Relaxed structures: Pbcn AlTaO4(010) on R-3m Sb2Te3(0001)

3 cells of AlTaO4(010) on 4 of Sb2Te3(0001), with [100] along [1-210]; the film is strained by +4.1% and −4.0% in the plane and +0.5% along its normal. The learned potential PET-MAD placed the film on the substrate, for up to three pairs of terminations. DFT then relaxed up to 6 Å on each side of the interface, with the rest of the substrate held and the rest of the film rigid, and the same atoms of each slab alone.

The interface (24 Al, 96 O, 24 Sb, 24 Ta and 36 Te atoms), relaxed in r2SCAN+rVV10:
204
Lattice="4.2821 0 0 0 14.8335 0 0 0 67.2" pbc="T T F"
Te 0.005 0 7.466
Te 2.146 3.709 7.466
Te 0.005 7.417 7.466
Te 2.146 11.125 7.466
Sb 2.145 1.239 9.157
Sb 0.004 4.948 9.157
Sb 2.145 8.656 9.157
Sb 0.004 12.364 9.157
Te 0.002 2.474 11.13
Te 2.143 6.183 11.13
Te 0.002 9.891 11.13
Te 2.143 13.6 11.13
Sb 0 0 13.097
Sb 2.141 3.708 13.097
Sb 0 7.417 13.097
Sb 2.141 11.125 13.097
Te 2.141 1.236 14.798
Te 0 4.944 14.798
Te 2.141 8.653 14.798
Te 0 12.361 14.798
Te 0 2.472 17.827
Te 2.141 6.181 17.827
Te 0 9.889 17.827
Te 2.141 13.597 17.827
Sb 0 0 19.528
Sb 2.141 3.708 19.528
Sb 0 7.417 19.528
Sb 2.141 11.125 19.528
Te 2.141 1.236 21.502
Te 0 4.944 21.502
Te 2.141 8.653 21.502
Te 0 12.361 21.502
Sb 0 2.472 23.476
Sb 2.141 6.181 23.476
Sb 0 9.889 23.476
Sb 2.141 13.597 23.476
Te 0 0 25.177
Te 2.141 3.708 25.177
Te 0 7.417 25.177
Te 2.141 11.125 25.177
Te 2.141 1.236 28.206
Te 0 4.944 28.206
Te 2.141 8.653 28.206
Te 0 12.361 28.206
Sb 0 2.472 29.907
Sb 2.141 6.181 29.907
Sb 0 9.889 29.907
Sb 2.141 13.597 29.907
Te 2.149 3.711 31.814
Te 4.226 7.422 31.839
Te 2.151 11.138 31.938
Te 0.018 14.821 31.946
Sb 0.032 4.915 33.838
Sb 4.188 12.416 33.837
Sb 2.168 1.29 33.904
Sb 2.158 8.559 33.881
Te 2.173 6.096 35.532
Te 0.046 2.546 35.589
Te 4.167 9.759 35.576
Te 2.16 13.728 35.56
O 0.509 0.593 38.326
O 2.523 2.778 38.338
O 0.499 5.539 38.329
O 2.533 7.713 38.342
O 0.529 10.518 38.405
O 2.592 12.635 38.381
Al 3.671 9.109 38.625
Al 3.664 4.154 38.658
Al 3.679 14.046 38.677
Ta 1.524 1.681 39.532
Ta 1.518 6.63 39.53
Ta 1.551 11.581 39.575
O 0.327 8.194 39.846
O 2.719 0.12 39.866
O 0.326 3.246 39.86
O 2.714 5.058 39.861
O 2.732 9.993 39.865
O 0.36 13.165 39.887
O 0.555 0.839 41.258
O 2.495 2.537 41.252
O 0.55 5.775 41.255
O 2.495 7.476 41.251
O 0.564 10.722 41.273
O 2.516 12.425 41.283
Ta 3.666 4.158 41.513
Ta 3.667 9.098 41.503
Ta 3.678 14.051 41.525
Al 1.528 1.688 42.635
Al 1.526 6.63 42.633
Al 1.533 11.569 42.648
O 0.527 8.243 42.747
O 2.528 0.074 42.754
O 0.524 3.301 42.751
O 2.526 5.013 42.751
O 2.535 9.952 42.752
O 0.531 13.19 42.759
O 0.529 0.844 44.044
O 2.527 2.524 44.045
O 0.529 5.789 44.044
O 2.527 7.469 44.045
O 0.529 10.733 44.044
O 2.527 12.413 44.045
Al 1.528 4.156 44.108
Al 1.528 9.101 44.108
Al 1.528 14.045 44.108
Ta 3.67 1.683 45.323
Ta 3.67 6.627 45.323
Ta 3.67 11.572 45.323
O 2.509 0.046 45.495
O 0.548 3.32 45.495
O 2.509 4.99 45.495
O 0.548 8.265 45.495
O 2.509 9.935 45.495
O 0.548 13.209 45.495
O 0.367 0.85 46.944
O 2.687 2.517 46.946
O 0.367 5.794 46.944
O 2.687 7.462 46.946
O 0.367 10.739 46.944
O 2.687 12.406 46.946
Ta 1.526 4.153 47.117
Ta 1.526 9.098 47.117
Ta 1.526 14.042 47.117
Al 3.668 1.682 48.331
Al 3.668 6.627 48.331
Al 3.668 11.571 48.331
O 2.67 0.049 48.394
O 0.387 3.312 48.395
O 2.67 4.994 48.394
O 0.387 8.257 48.395
O 2.67 9.938 48.394
O 0.387 13.201 48.395
O 0.386 0.841 49.701
O 2.67 2.522 49.701
O 0.386 5.785 49.701
O 2.67 7.467 49.701
O 0.386 10.73 49.701
O 2.67 12.411 49.701
Al 3.669 4.154 49.765
Al 3.669 9.098 49.765
Al 3.669 14.043 49.765
Ta 1.526 1.683 50.978
Ta 1.526 6.627 50.978
Ta 1.526 11.572 50.978
O 2.688 0.047 51.151
O 0.368 3.321 51.153
O 2.688 4.991 51.151
O 0.368 8.265 51.153
O 2.688 9.936 51.151
O 0.368 13.21 51.153
O 0.548 0.849 52.6
O 2.511 2.516 52.601
O 0.548 5.794 52.6
O 2.511 7.461 52.601
O 0.548 10.738 52.6
O 2.511 12.405 52.601
Ta 3.67 4.157 52.773
Ta 3.67 9.101 52.773
Ta 3.67 14.046 52.773
Al 1.53 1.683 53.987
Al 1.53 6.628 53.987
Al 1.53 11.572 53.987
O 2.527 0.052 54.052
O 0.528 3.316 54.052
O 2.527 4.997 54.052
O 0.528 8.261 54.052
O 2.527 9.941 54.052
O 0.528 13.205 54.052
O 0.526 0.829 55.346
O 2.53 2.54 55.347
O 0.526 5.773 55.346
O 2.53 7.485 55.347
O 0.526 10.718 55.346
O 2.53 12.429 55.347
Al 1.528 4.156 55.462
Al 1.528 9.1 55.462
Al 1.528 14.045 55.462
Ta 3.667 1.679 56.575
Ta 3.667 6.623 56.575
Ta 3.667 11.568 56.575
O 2.499 0.072 56.844
O 0.559 3.296 56.847
O 2.499 5.016 56.844
O 0.559 8.24 56.847
O 2.499 9.961 56.844
O 0.559 13.185 56.847
O 0.335 0.768 58.237
O 2.717 2.596 58.24
O 0.335 5.713 58.237
O 2.717 7.541 58.24
O 0.335 10.657 58.237
O 2.717 12.485 58.24
Ta 1.521 4.148 58.579
Ta 1.521 9.093 58.579
Ta 1.521 14.037 58.579
Al 3.664 1.677 59.419
Al 3.664 6.621 59.419
Al 3.664 11.566 59.419
O 2.539 0.301 59.765
O 0.506 3.055 59.769
O 2.539 5.245 59.765
O 0.506 7.999 59.769
O 2.539 10.19 59.765
O 0.506 12.944 59.769

The strained slab of Pbcn AlTaO4(010) alone (24 Al, 96 O and 24 Ta atoms), relaxed in r2SCAN+rVV10:
144
Lattice="4.2821 0 0 0 14.8335 0 0 0 34.56" pbc="T T F"
O 0.495 0.579 6.566
O 2.536 2.775 6.566
O 0.495 5.524 6.566
O 2.536 7.72 6.567
O 0.495 10.468 6.566
O 2.536 12.664 6.566
Al 3.656 4.149 6.916
Al 3.656 9.094 6.916
Al 3.656 14.039 6.916
Ta 1.515 1.677 7.747
Ta 1.515 6.621 7.748
Ta 1.515 11.566 7.748
O 2.706 0.115 8.103
O 0.326 3.241 8.103
O 2.706 5.06 8.103
O 0.326 8.185 8.103
O 2.706 10.004 8.103
O 0.326 13.13 8.103
O 0.545 0.823 9.484
O 2.488 2.534 9.485
O 0.544 5.768 9.484
O 2.488 7.479 9.485
O 0.545 10.712 9.484
O 2.488 12.423 9.485
Ta 3.657 4.15 9.754
Ta 3.657 9.094 9.754
Ta 3.657 14.039 9.754
Al 1.517 1.679 10.861
Al 1.517 6.623 10.861
Al 1.517 11.568 10.861
O 2.518 0.065 10.987
O 0.515 3.292 10.988
O 2.518 5.009 10.988
O 0.515 8.237 10.988
O 2.518 9.954 10.987
O 0.515 13.181 10.988
O 0.518 0.839 12.276
O 2.515 2.518 12.276
Al 1.517 4.151 12.34
O 0.518 5.783 12.276
O 2.515 7.463 12.276
Al 1.517 9.095 12.34
O 0.518 10.727 12.276
O 2.515 12.408 12.276
Al 1.517 14.04 12.34
Ta 3.658 1.677 13.554
Ta 3.658 6.621 13.554
Ta 3.658 11.566 13.554
O 2.497 0.04 13.726
O 0.536 3.314 13.727
O 2.497 4.984 13.726
O 0.536 8.259 13.727
O 2.497 9.929 13.726
O 0.536 13.203 13.727
O 0.355 0.844 15.175
O 2.675 2.511 15.177
O 0.355 5.788 15.175
O 2.675 7.456 15.177
O 0.355 10.733 15.175
O 2.675 12.4 15.177
Ta 1.514 4.147 15.349
Ta 1.514 9.092 15.349
Ta 1.514 14.036 15.349
O 2.658 0.043 16.625
Al 3.657 1.676 16.563
O 0.375 3.307 16.627
O 2.658 4.988 16.625
Al 3.657 6.621 16.563
O 0.375 8.251 16.627
O 2.658 9.932 16.625
Al 3.657 11.565 16.563
O 0.375 13.196 16.627
O 0.374 0.835 17.932
O 2.658 2.516 17.932
O 0.374 5.78 17.932
O 2.658 7.461 17.932
O 0.374 10.724 17.932
O 2.658 12.405 17.932
Al 3.657 4.148 17.996
Al 3.657 9.092 17.996
Al 3.657 14.037 17.996
Ta 1.515 1.677 19.21
Ta 1.515 6.622 19.21
Ta 1.515 11.566 19.21
O 2.676 0.041 19.382
O 0.356 3.315 19.384
O 2.676 4.985 19.382
O 0.356 8.26 19.384
O 2.676 9.93 19.382
O 0.356 13.204 19.384
O 0.536 0.844 20.832
O 2.499 2.51 20.833
O 0.536 5.788 20.832
O 2.499 7.455 20.833
O 0.536 10.732 20.832
O 2.499 12.399 20.833
Ta 3.659 4.151 21.005
Ta 3.659 9.095 21.005
Ta 3.659 14.04 21.005
Al 1.518 1.678 22.219
Al 1.518 6.622 22.219
Al 1.518 11.567 22.219
O 2.516 0.046 22.283
O 0.517 3.31 22.284
O 2.516 4.991 22.283
O 0.517 8.255 22.284
O 2.516 9.935 22.283
O 0.517 13.199 22.284
O 0.515 0.823 23.578
O 2.518 2.534 23.579
O 0.515 5.768 23.578
O 2.518 7.479 23.579
O 0.515 10.712 23.578
O 2.518 12.423 23.579
Al 1.516 4.15 23.694
Al 1.516 9.095 23.694
Al 1.516 14.039 23.694
Ta 3.655 1.673 24.806
Ta 3.655 6.617 24.806
Ta 3.655 11.562 24.806
O 2.487 0.066 25.075
O 0.547 3.29 25.079
O 2.487 5.011 25.075
O 0.547 8.234 25.079
O 2.487 9.955 25.075
O 0.547 13.179 25.079
O 0.323 0.763 26.468
O 2.705 2.59 26.471
O 0.323 5.707 26.468
O 2.705 7.535 26.471
O 0.323 10.652 26.468
O 2.705 12.479 26.471
Ta 1.509 4.142 26.81
Ta 1.509 9.087 26.81
Ta 1.509 14.031 26.81
Al 3.652 1.671 27.651
Al 3.652 6.615 27.651
Al 3.652 11.56 27.651
O 2.527 0.295 27.996
O 0.494 3.049 28
O 2.527 5.24 27.996
O 0.494 7.994 28
O 2.527 10.184 27.996
O 0.494 12.938 28
